Relaxed structures: amorphous PTaO5 on GaN

The learned potential PET-MAD made the insulator by melting and quenching. DFT then relaxed each cell, the stacks only partly.

A periodic stack with two interfaces, and hydrogen caps where the channel is cut (Ga120H18N120O89P16Ta16), relaxed in r2SCAN:
379
Lattice="9.5674 5.5237 0 -9.5674 5.5237 0 0 0 46.9773" pbc="T T T"
Ga 4.775 2.787 0.034
Ga -1.607 8.295 0.007
Ga -6.441 5.529 0.098
Ga -3.191 5.55 0.07
Ga -0.011 5.533 0.218
Ga 1.539 8.291 0.238
N -0.051 1.837 0.527
N -3.256 1.902 0.494
N 3.14 1.869 0.579
N -4.801 4.622 0.609
N 1.603 4.577 0.616
N 7.946 4.62 0.633
N -3.202 7.383 0.649
N -1.626 4.596 0.741
N 4.767 4.621 0.695
N -0.044 7.369 0.744
N 3.173 7.361 0.658
N 1.528 10.154 0.747
Ga -0.006 1.837 2.531
Ga -3.201 1.854 2.531
Ga 3.178 1.853 2.566
Ga -7.991 4.617 2.644
Ga -4.784 4.598 2.582
Ga -1.604 4.594 2.643
Ga 1.61 4.59 2.584
Ga 4.785 4.607 2.605
Ga 7.974 4.609 2.574
Ga -3.188 7.372 2.598
Ga 3.2 7.358 2.603
Ga -0.013 7.37 2.659
N 0 0 3.237
N -4.784 2.762 3.237
N -1.595 2.762 3.237
N 1.595 2.762 3.237
N 4.784 2.762 3.237
N -6.378 5.524 3.237
N -3.189 5.524 3.237
N 0 5.524 3.237
N 3.189 5.524 3.237
N 6.378 5.524 3.237
N -1.595 8.286 3.237
N 1.595 8.286 3.237
Ga 0 0 5.194
Ga -4.784 2.762 5.194
Ga -1.595 2.762 5.194
Ga 1.595 2.762 5.194
Ga 4.784 2.762 5.194
Ga -6.378 5.524 5.194
Ga -3.189 5.524 5.194
Ga 0 5.524 5.194
Ga 3.189 5.524 5.194
Ga 6.378 5.524 5.194
Ga -1.595 8.286 5.194
Ga 1.595 8.286 5.194
N -3.189 1.841 5.835
N 0 1.841 5.835
N 3.189 1.841 5.835
N -7.973 4.603 5.835
N -4.784 4.603 5.835
N -1.595 4.603 5.835
N 1.595 4.603 5.835
N 4.784 4.603 5.835
N 7.973 4.603 5.835
N -3.189 7.365 5.835
N 0 7.365 5.835
N 3.189 7.365 5.835
Ga -3.189 1.841 7.792
Ga 0 1.841 7.792
Ga 3.189 1.841 7.792
Ga -7.973 4.603 7.792
Ga -4.784 4.603 7.792
Ga -1.595 4.603 7.792
Ga 1.595 4.603 7.792
Ga 4.784 4.603 7.792
Ga 7.973 4.603 7.792
Ga -3.189 7.365 7.792
Ga 0 7.365 7.792
Ga 3.189 7.365 7.792
N 0 0 8.432
N -4.784 2.762 8.432
N -1.595 2.762 8.432
N 1.595 2.762 8.432
N 4.784 2.762 8.432
N -6.378 5.524 8.432
N -3.189 5.524 8.432
N 0 5.524 8.432
N 3.189 5.524 8.432
N 6.378 5.524 8.432
N -1.595 8.286 8.432
N 1.595 8.286 8.432
Ga 0 0 10.389
Ga -4.784 2.762 10.389
Ga -1.595 2.762 10.389
Ga 1.595 2.762 10.389
Ga 4.784 2.762 10.389
Ga -6.378 5.524 10.389
Ga -3.189 5.524 10.389
Ga 0 5.524 10.389
Ga 3.189 5.524 10.389
Ga 6.378 5.524 10.389
Ga -1.595 8.286 10.389
Ga 1.595 8.286 10.389
N -3.189 1.841 11.029
N 0 1.841 11.029
N 3.189 1.841 11.029
N -7.973 4.603 11.029
N -4.784 4.603 11.029
N -1.595 4.603 11.029
N 1.595 4.603 11.029
N 4.784 4.603 11.029
N 7.973 4.603 11.029
N -3.189 7.365 11.029
N 0 7.365 11.029
N 3.189 7.365 11.029
H -3.189 1.841 12.049
H 0 1.841 12.049
H 3.189 1.841 12.049
H -7.973 4.603 12.049
H -1.595 4.603 12.049
H 4.784 4.603 12.049
H -3.189 7.365 12.049
H 0 7.365 12.049
H 3.189 7.365 12.049
H -3.189 1.841 16.009
H 0 1.841 16.009
H 3.189 1.841 16.009
H -7.973 4.603 16.009
H -1.595 4.603 16.009
H 4.784 4.603 16.009
H -3.189 7.365 16.009
H 0 7.365 16.009
H 3.189 7.365 16.009
N -3.189 1.841 17.029
N 0 1.841 17.029
N 3.189 1.841 17.029
N -7.973 4.603 17.029
N -4.784 4.603 17.029
N -1.595 4.603 17.029
N 1.595 4.603 17.029
N 4.784 4.603 17.029
N 7.973 4.603 17.029
N -3.189 7.365 17.029
N 0 7.365 17.029
N 3.189 7.365 17.029
Ga 0 0 17.669
Ga -4.784 2.762 17.669
Ga -1.595 2.762 17.669
Ga 1.595 2.762 17.669
Ga 4.784 2.762 17.669
Ga -6.378 5.524 17.669
Ga -3.189 5.524 17.669
Ga 0 5.524 17.669
Ga 3.189 5.524 17.669
Ga 6.378 5.524 17.669
Ga -1.595 8.286 17.669
Ga 1.595 8.286 17.669
N 0 0 19.626
N -4.784 2.762 19.626
N -1.595 2.762 19.626
N 1.595 2.762 19.626
N 4.784 2.762 19.626
N -6.378 5.524 19.626
N -3.189 5.524 19.626
N 0 5.524 19.626
N 3.189 5.524 19.626
N 6.378 5.524 19.626
N -1.595 8.286 19.626
N 1.595 8.286 19.626
Ga -3.189 1.841 20.266
Ga 0 1.841 20.266
Ga 3.189 1.841 20.266
Ga -7.973 4.603 20.266
Ga -4.784 4.603 20.266
Ga -1.595 4.603 20.266
Ga 1.595 4.603 20.266
Ga 4.784 4.603 20.266
Ga 7.973 4.603 20.266
Ga -3.189 7.365 20.266
Ga 0 7.365 20.266
Ga 3.189 7.365 20.266
N -3.189 1.841 22.223
N 0 1.841 22.223
N 3.189 1.841 22.223
N -7.973 4.603 22.223
N -4.784 4.603 22.223
N -1.595 4.603 22.223
N 1.595 4.603 22.223
N 4.784 4.603 22.223
N 7.973 4.603 22.223
N -3.189 7.365 22.223
N 0 7.365 22.223
N 3.189 7.365 22.223
Ga 0 0 22.863
Ga -4.784 2.762 22.863
Ga -1.595 2.762 22.863
Ga 1.595 2.762 22.863
Ga 4.784 2.762 22.863
Ga -6.378 5.524 22.863
Ga -3.189 5.524 22.863
Ga 0 5.524 22.863
Ga 3.189 5.524 22.863
Ga 6.378 5.524 22.863
Ga -1.595 8.286 22.863
Ga 1.595 8.286 22.863
N 0 0 24.82
N -4.784 2.762 24.82
N -1.595 2.762 24.82
N 1.595 2.762 24.82
N 4.784 2.762 24.82
N -6.378 5.524 24.82
N -3.189 5.524 24.82
N 0 5.524 24.82
N 3.189 5.524 24.82
N 6.378 5.524 24.82
N -1.595 8.286 24.82
N 1.595 8.286 24.82
Ga -4.782 4.608 25.427
Ga 4.792 4.604 25.426
Ga 0.005 7.362 25.449
Ga 6.384 7.356 25.404
Ga 0.02 1.838 25.482
Ga 3.196 1.844 25.506
Ga -7.97 4.61 25.503
Ga -1.579 4.617 25.485
Ga 1.604 4.587 25.479
Ga -3.192 7.361 25.476
Ga 3.158 7.364 25.472
Ga -1.585 10.121 25.488
N -3.161 1.826 27.313
N -4.752 4.572 27.345
N 4.843 4.615 27.326
N 0.06 1.839 27.431
N 1.669 4.534 27.422
N -3.193 7.312 27.431
N 0.011 7.346 27.356
N 3.099 7.382 27.438
N -1.51 4.636 27.486
N -7.939 4.651 27.483
N -6.313 7.351 27.496
N -1.56 10.088 27.463
Ga -1.57 2.763 27.936
Ga 4.776 8.242 27.853
Ga -3.171 5.47 28.049
Ga 3.235 5.517 28.028
Ga 6.401 5.532 27.984
Ga -1.588 8.206 28.041
Ga 4.846 2.814 28.067
Ga -6.294 5.494 28.071
Ga 0.146 5.559 28.088
Ga 1.485 8.326 28.139
Ga 1.654 2.725 28.165
Ga -9.556 5.518 28.157
O 4.93 7.99 29.632
O -1.792 2.55 29.744
O 3.943 5.509 29.695
O 1.03 5.872 29.711
O 0.648 8.942 29.737
O 5.173 3.237 29.826
O -3.427 5.004 29.844
O -1.496 7.691 29.812
O -0.354 0.543 29.935
O -5.95 5.258 29.925
O 6.715 5.725 29.915
O 1.879 2.629 30.039
P -1.67 1.163 30.387
P -4.663 5.045 30.734
P -0.513 8.497 30.725
Ta 4.994 4.665 31.018
P 4.375 7.805 31.019
O 2.861 7.637 31.05
Ta 1.518 6.176 31.5
O -1.137 9.575 31.492
O -4.833 3.72 31.633
O 0.133 7.42 31.706
O 3.262 4.474 31.823
O -4.446 6.087 31.784
O 5.045 6.689 31.78
O -1.884 1.46 31.869
Ta 1.976 2.953 31.86
O 0.83 4.535 32.096
O -3.918 8.781 32.359
O 0.443 2.11 32.643
O 3.302 2.002 32.873
Ta -4.375 7.299 33.334
O 2.188 6.479 33.426
O -2.262 6.736 33.449
Ta -1.209 2.257 33.546
O -1.758 4.17 33.74
O 5.499 5.246 33.913
O 8.054 5.841 34.16
P -2.407 5.51 34.372
O -3.069 2.047 34.475
O -3.938 5.492 34.519
P 6.611 6.047 34.645
O 2.692 4.367 34.807
P 2.348 5.916 34.817
O -6.66 3.96 34.879
O -4.63 8.315 35.03
O -0.005 2.214 35.131
O 3.636 6.364 35.539
Ta 4.576 4.54 35.579
O 1.085 6.239 35.611
O -1.684 5.683 35.729
O 6.323 5.501 36.057
P 2.575 9.449 36.287
O 0.971 9.755 36.492
P 0.022 2.593 36.588
O 0.309 4.059 36.689
O -6.331 5.218 37.096
Ta -0.193 5.94 37.126
O -0.68 7.897 37.132
O 2.888 8.303 37.21
O 1.318 1.933 37.287
O -1.168 2.043 37.339
O 4.464 4.412 37.554
P -0.007 9.2 37.605
O -1.066 10.276 37.769
O 1.173 6.378 38.315
O 6.063 6.123 38.521
O -1.012 5.025 38.629
O -3.75 5.879 38.668
P 4.844 5.219 38.838
Ta -5.662 5.507 38.8
P 1.324 1.924 38.889
O 0.798 8.965 38.873
Ta 7.928 6.288 38.965
O 3.735 6.181 39.197
O -6.796 7.056 39.231
Ta 2.345 7.642 39.226
O 0.39 0.836 39.347
O 0.941 3.296 39.397
O -6.035 3.926 39.513
O -1.756 2.433 39.913
O 5.206 4.234 39.943
P -3.268 6.22 40.145
Ta -0.818 4.044 40.279
O 7.708 5.118 40.347
O -2.584 7.545 40.277
O -2.587 4.984 40.722
O -4.758 6.249 40.746
O 2.024 7.499 40.912
O -0.101 5.712 41.157
Ta 6.624 3.946 41.514
O 0.001 3.182 41.886
O 2.157 1.441 42.33
O 5.622 5.137 42.513
Ta -5.451 7.049 42.49
O -3.815 8.086 42.494
O -1.379 9.493 42.629
P 0.128 5.886 42.652
Ta 1.477 3.027 43.137
O 3.383 3.436 43.059
O 1.313 5.058 43.128
O 0.177 7.299 43.106
O -1.258 5.2 43.251
O 1.987 9.431 43.34
O -5.044 5.834 43.622
Ta -0.131 9.124 44.011
Ta 4.791 4.565 44.243
P 2.68 9.326 44.687
P -1.493 4.888 44.775
O 1.308 2.719 44.959
O 4.003 8.596 45.017
O -0.084 10.685 45.049
O -1.602 3.377 45.064
O 3.433 5.452 45.138
O 4.892 2.968 45.201
O 6.197 5.393 45.157
O -2.769 5.586 45.226
O -1.263 8.277 45.192
O -6.841 5.198 45.326
O -0.215 5.471 45.382
O 1.526 8.435 45.377
Ga 1.537 2.763 46.818
Ga 4.662 8.335 46.837
Ga -1.628 2.821 46.912
Ga -0.028 11.013 46.873
Ga 3.189 5.526 46.971
Ga 6.353 5.526 46.966

A periodic stack with two interfaces, and hydrogen caps where the channel is cut (Ga120H18N120O89P16Ta16), relaxed in r2SCAN:
379
Lattice="9.5674 5.5237 0 -9.5674 5.5237 0 0 0 47.9933" pbc="T T T"
Ga 1.571 2.79 0.031
Ga 3.187 5.532 0.057
Ga -1.537 8.331 0.069
Ga 1.604 8.274 0.086
Ga 0.014 5.527 0.189
N 4.803 4.574 0.532
N 6.362 7.311 0.54
N 3.156 1.824 0.615
N -0.019 1.879 0.623
N -4.713 4.619 0.593
N -1.601 4.594 0.642
N -3.183 7.423 0.599
N -7.929 4.615 0.656
N 1.625 4.599 0.747
N 8.036 4.662 0.665
N 0.007 7.371 0.707
N 3.214 7.352 0.674
Ga 6.371 7.352 2.541
Ga -0.006 1.847 2.582
Ga 3.183 1.838 2.583
Ga -7.968 4.612 2.598
Ga -4.771 4.603 2.563
Ga -1.605 4.597 2.599
Ga 4.792 4.597 2.553
Ga 7.981 4.621 2.596
Ga -3.192 7.372 2.574
Ga 0.002 7.372 2.638
Ga 3.196 7.364 2.605
Ga 1.604 4.599 2.651
N 0 0 3.237
N -4.784 2.762 3.237
N -1.595 2.762 3.237
N 1.595 2.762 3.237
N 4.784 2.762 3.237
N -6.378 5.524 3.237
N -3.189 5.524 3.237
N 0 5.524 3.237
N 3.189 5.524 3.237
N 6.378 5.524 3.237
N -1.595 8.286 3.237
N 1.595 8.286 3.237
Ga 0 0 5.194
Ga -4.784 2.762 5.194
Ga -1.595 2.762 5.194
Ga 1.595 2.762 5.194
Ga 4.784 2.762 5.194
Ga -6.378 5.524 5.194
Ga -3.189 5.524 5.194
Ga 0 5.524 5.194
Ga 3.189 5.524 5.194
Ga 6.378 5.524 5.194
Ga -1.595 8.286 5.194
Ga 1.595 8.286 5.194
N -3.189 1.841 5.835
N 0 1.841 5.835
N 3.189 1.841 5.835
N -7.973 4.603 5.835
N -4.784 4.603 5.835
N -1.595 4.603 5.835
N 1.595 4.603 5.835
N 4.784 4.603 5.835
N 7.973 4.603 5.835
N -3.189 7.365 5.835
N 0 7.365 5.835
N 3.189 7.365 5.835
Ga -3.189 1.841 7.791
Ga 0 1.841 7.791
Ga 3.189 1.841 7.791
Ga -7.973 4.603 7.791
Ga -4.784 4.603 7.791
Ga -1.595 4.603 7.791
Ga 1.595 4.603 7.791
Ga 4.784 4.603 7.791
Ga 7.973 4.603 7.791
Ga -3.189 7.365 7.791
Ga 0 7.365 7.791
Ga 3.189 7.365 7.791
N 0 0 8.432
N -4.784 2.762 8.432
N -1.595 2.762 8.432
N 1.595 2.762 8.432
N 4.784 2.762 8.432
N -6.378 5.524 8.432
N -3.189 5.524 8.432
N 0 5.524 8.432
N 3.189 5.524 8.432
N 6.378 5.524 8.432
N -1.595 8.286 8.432
N 1.595 8.286 8.432
Ga 0 0 10.389
Ga -4.784 2.762 10.389
Ga -1.595 2.762 10.389
Ga 1.595 2.762 10.389
Ga 4.784 2.762 10.389
Ga -6.378 5.524 10.389
Ga -3.189 5.524 10.389
Ga 0 5.524 10.389
Ga 3.189 5.524 10.389
Ga 6.378 5.524 10.389
Ga -1.595 8.286 10.389
Ga 1.595 8.286 10.389
N -3.189 1.841 11.029
N 0 1.841 11.029
N 3.189 1.841 11.029
N -7.973 4.603 11.029
N -4.784 4.603 11.029
N -1.595 4.603 11.029
N 1.595 4.603 11.029
N 4.784 4.603 11.029
N 7.973 4.603 11.029
N -3.189 7.365 11.029
N 0 7.365 11.029
N 3.189 7.365 11.029
H -3.189 1.841 12.049
H 0 1.841 12.049
H 3.189 1.841 12.049
H -7.973 4.603 12.049
H -1.595 4.603 12.049
H 4.784 4.603 12.049
H -3.189 7.365 12.049
H 0 7.365 12.049
H 3.189 7.365 12.049
H -3.189 1.841 16.009
H 0 1.841 16.009
H 3.189 1.841 16.009
H -7.973 4.603 16.009
H -1.595 4.603 16.009
H 4.784 4.603 16.009
H -3.189 7.365 16.009
H 0 7.365 16.009
H 3.189 7.365 16.009
N -3.189 1.841 17.029
N 0 1.841 17.029
N 3.189 1.841 17.029
N -7.973 4.603 17.029
N -4.784 4.603 17.029
N -1.595 4.603 17.029
N 1.595 4.603 17.029
N 4.784 4.603 17.029
N 7.973 4.603 17.029
N -3.189 7.365 17.029
N 0 7.365 17.029
N 3.189 7.365 17.029
Ga 0 0 17.669
Ga -4.784 2.762 17.669
Ga -1.595 2.762 17.669
Ga 1.595 2.762 17.669
Ga 4.784 2.762 17.669
Ga -6.378 5.524 17.669
Ga -3.189 5.524 17.669
Ga 0 5.524 17.669
Ga 3.189 5.524 17.669
Ga 6.378 5.524 17.669
Ga -1.595 8.286 17.669
Ga 1.595 8.286 17.669
N 0 0 19.626
N -4.784 2.762 19.626
N -1.595 2.762 19.626
N 1.595 2.762 19.626
N 4.784 2.762 19.626
N -6.378 5.524 19.626
N -3.189 5.524 19.626
N 0 5.524 19.626
N 3.189 5.524 19.626
N 6.378 5.524 19.626
N -1.595 8.286 19.626
N 1.595 8.286 19.626
Ga -3.189 1.841 20.266
Ga 0 1.841 20.266
Ga 3.189 1.841 20.266
Ga -7.973 4.603 20.266
Ga -4.784 4.603 20.266
Ga -1.595 4.603 20.266
Ga 1.595 4.603 20.266
Ga 4.784 4.603 20.266
Ga 7.973 4.603 20.266
Ga -3.189 7.365 20.266
Ga 0 7.365 20.266
Ga 3.189 7.365 20.266
N -3.189 1.841 22.223
N 0 1.841 22.223
N 3.189 1.841 22.223
N -7.973 4.603 22.223
N -4.784 4.603 22.223
N -1.595 4.603 22.223
N 1.595 4.603 22.223
N 4.784 4.603 22.223
N 7.973 4.603 22.223
N -3.189 7.365 22.223
N 0 7.365 22.223
N 3.189 7.365 22.223
Ga 0 0 22.863
Ga -4.784 2.762 22.863
Ga -1.595 2.762 22.863
Ga 1.595 2.762 22.863
Ga 4.784 2.762 22.863
Ga -6.378 5.524 22.863
Ga -3.189 5.524 22.863
Ga 0 5.524 22.863
Ga 3.189 5.524 22.863
Ga 6.378 5.524 22.863
Ga -1.595 8.286 22.863
Ga 1.595 8.286 22.863
N 0 0 24.82
N -4.784 2.762 24.82
N -1.595 2.762 24.82
N 1.595 2.762 24.82
N 4.784 2.762 24.82
N -6.378 5.524 24.82
N -3.189 5.524 24.82
N 0 5.524 24.82
N 3.189 5.524 24.82
N 6.378 5.524 24.82
N -1.595 8.286 24.82
N 1.595 8.286 24.82
Ga 3.189 1.858 25.441
Ga -0.018 7.366 25.439
Ga 1.589 10.127 25.408
Ga -0.016 1.846 25.496
Ga -4.781 4.588 25.487
Ga -1.585 4.594 25.468
Ga 1.591 4.619 25.474
Ga 4.768 4.594 25.458
Ga 7.971 4.602 25.467
Ga -3.192 7.351 25.541
Ga 3.216 7.368 25.467
Ga -3.188 1.842 25.552
N 1.576 10.116 27.331
N -0.039 1.837 27.446
N 3.159 1.875 27.369
N -1.546 4.597 27.377
N 4.713 4.552 27.384
N 7.954 4.6 27.416
N 1.57 4.66 27.434
N -0.057 7.401 27.365
N 3.251 7.39 27.385
N -4.823 4.588 27.45
N -3.204 7.309 27.598
N 6.372 7.318 27.582
Ga -6.431 5.54 27.866
Ga 1.598 8.264 27.863
Ga 1.557 2.792 27.985
Ga 6.311 5.429 28.033
Ga -0.031 5.588 28.028
Ga -0.004 11.031 28.005
Ga 4.736 2.755 28.149
Ga -3.174 5.37 28.143
Ga 3.186 5.557 28.059
Ga -1.59 8.307 28.131
Ga -4.764 2.776 28.297
Ga -1.634 2.835 28.292
O -2.96 3.951 29.432
O 1.532 7.858 29.626
O 5.966 4.49 29.663
O -6.696 5.805 29.742
O 1.554 2.997 29.822
O -0.464 5.881 29.845
O 0.336 10.589 29.792
O 3.263 5.836 29.858
O -0.889 2.516 30.046
O -5.323 7.898 29.98
O -1.537 8.692 29.992
O 4.518 8.239 30.204
O -4.304 5.712 30.51
P -5.567 6.534 30.582
P -2.626 9.491 30.731
P 0.413 2.742 30.816
Ta 2.739 7.324 30.869
Ta -3.532 3.845 31.336
Ta -8.174 5.187 31.25
O 7.372 5.211 31.541
O 2.486 9.227 31.506
O 0.747 1.526 31.681
Ta -0.343 5.781 31.653
O -3.277 8.523 31.734
O 0.346 3.948 31.774
O -2.084 4.862 31.908
O -6.293 6.425 31.967
O 1.419 6.484 32
O -2.924 2.237 32.123
O 4.688 5.966 32.669
O -1.185 7.216 32.711
O 0.26 10.087 32.688
O -4.682 4.427 32.82
Ta 6.363 6.099 33.071
O -4.377 7.191 33.622
Ta -2.675 7.987 33.571
Ta -5.591 5.724 33.886
O 6.82 4.279 33.983
O -7.212 4.555 34.018
P 0.79 10.064 34.168
O 0.44 0.524 34.571
O 6.381 7.198 34.816
O 0.856 2.985 35.047
O -6.792 6.857 34.999
O 0.185 9.026 34.992
O -2.386 4.056 35.205
O -2.372 6.602 35.172
P 1.293 1.637 35.381
O -4.524 5.301 35.479
P -3.019 5.401 35.819
P -2.669 2.617 35.888
O -1.365 2.117 36.452
O 1.038 1.152 36.853
O -3.662 2.914 37.016
O -2.829 5.314 37.333
O -2.332 8.771 38.005
Ta -0.324 1.799 38.155
O 1.022 3.276 38.299
O 8.382 5.684 38.462
O -6.079 7.497 38.455
Ta -3.283 3.96 38.786
O -1.657 3.021 38.906
O 3.764 5.018 39.101
O -4.939 4.903 39.175
Ta 2.531 3.573 39.323
O 5.296 7.782 39.395
Ta -1.84 9.618 39.418
O 0.828 7.221 39.795
Ta -5.843 6.415 39.918
O 0.481 1.35 39.981
O -2.433 5.43 39.984
O 6.211 5.018 40.151
Ta 4.783 6.257 40.235
O 1.439 4.792 40.428
O -1.997 7.905 40.584
O -0.109 9.99 40.581
O -7.301 5.323 40.653
P 1.509 6.3 40.686
O 2.902 2.5 40.815
P -8.809 5.667 40.889
P -2.723 6.616 40.903
O -4.255 6.906 40.868
O 2.983 6.636 41.049
O -3.409 3.621 41.779
O 0.717 6.278 42.146
O 5.354 6.754 42.08
O 0.594 0.564 42.363
O -2.446 6.304 42.396
P -3.958 2.623 42.707
O -5.223 3.082 43.461
P 0.886 6.386 43.648
O -2.921 2.229 43.909
O 2.083 7.247 43.974
O -0.446 2.25 44.228
O -1.808 4.436 44.216
O -7.683 4.547 44.184
O 1.308 4.928 44.219
O -4.507 6.364 44.241
O -0.442 6.797 44.229
Ta 0.723 0.502 44.359
Ta -2.463 6.37 44.355
O -0.976 10.36 44.378
O 2.584 1.491 44.459
O -2.565 8.379 44.504
P -1.729 2.964 44.632
Ta 3.001 8.711 44.952
P -5.675 6.716 45.2
P -1.859 9.511 45.306
P 1.507 4.742 45.791
O -1.955 2.818 46.137
O 6.67 4.867 46.059
O -5.948 5.443 46.1
O -5.224 7.879 46.102
O 4.45 8.33 46.121
O 0.548 0.437 46.222
O 1.459 3.271 46.179
O 2.841 5.384 46.191
O -2.686 6.022 46.175
O 1.783 8.413 46.301
O -0.993 8.774 46.347
O 0.307 5.489 46.365
Ga 6.441 5.447 47.881
Ga -3.125 5.576 47.922
Ga -4.825 8.243 47.915
Ga 4.772 8.284 47.909
Ga -1.619 2.763 47.963
Ga -6.339 5.498 47.982
Ga -9.491 5.552 47.958
